Computed properties of Zn2SnTe4 (I-42m)

This crystal was derived from Zn2GeTe4 (I-42m; itself a constructed crystal) by replacing Ge by Sn.

We optimised the atoms and lattice with plane-wave r2SCAN in VASP, keeping the symmetry. We then ran the hybrid HSE06 (VASP) on the result. For comparison we relaxed it with PBEsol (VASP) and the machine-learned potential PET-OMAD-S.

Computing times, on virtual CPUs of a shared Intel Xeon server
Method | k-points | One run
r2SCAN (VASP) | 9×9×9 | not given
r2SCAN (GPAW) | 9×9×9 | 17 min on 8 CPUs
PBEsol (VASP) | 9×9×9 | not given
HSE06 (VASP) | 5×5×5 | not given
PBE0 (VASP) | 3×3×3 | not given
PET-OMAD-S | n/a | under 1 s on 1 CPU
One run is the wall time to compute the 7-atom cell from scratch, at fixed geometry with those k-points, plus any analysis of its bands, orbitals and charges, which differs between methods. Semilocal runs correct the energies, forces and stresses of PBE0 (VASP) for a coarse k-mesh, and a single run's time leaves them out.

Spin-orbit coupling is left out of the properties listed below, though the crystal holds Te.

The crystal is tetragonal (I-42m). Its primitive cell in POSCAR format:
Zn2SnTe4
1.0
-3.0605 3.0605 6.0632
3.0605 -3.0605 6.0632
3.0605 3.0605 -6.0632
Zn Sn Te
2 1 4
Direct
0.25 0.75 0.5
0.75 0.25 0.5
0 0 0
0.1478 0.6052 0
0.3948 0.3948 0.5426
0.6052 0.1478 0
0.8522 0.8522 0.4574

Zn has 4 Te at 2.66 Å; Sn has 4 Te at 2.79 Å.

Band gap (eV): r2SCAN gives 0.75, HSE06 gives 1.15, PBEsol gives 0.19
Formation energy (eV/atom): r2SCAN gives −0.390, PBEsol gives −0.254, PET-OMAD-S gives −0.258
Volume per atom (Å³): r2SCAN gives 32.45, PBEsol gives 30.96, PET-OMAD-S gives 30.83
Harmonic-mean electron mass (m_e): r2SCAN gives 0.411
Harmonic-mean hole mass (m_e): r2SCAN gives 0.28

In r2SCAN the gap is indirect; the valence edge is mainly Te p; the conduction edge is mainly Te p and Sn s. PBE0 typically makes a semiconductor's gap 0.5 eV too wide. The hybrid PBE0 in the program VASP disagrees on the band gap, giving 1.91 eV.

At 0 K, PET-OMAD-S finds it unstable against strain.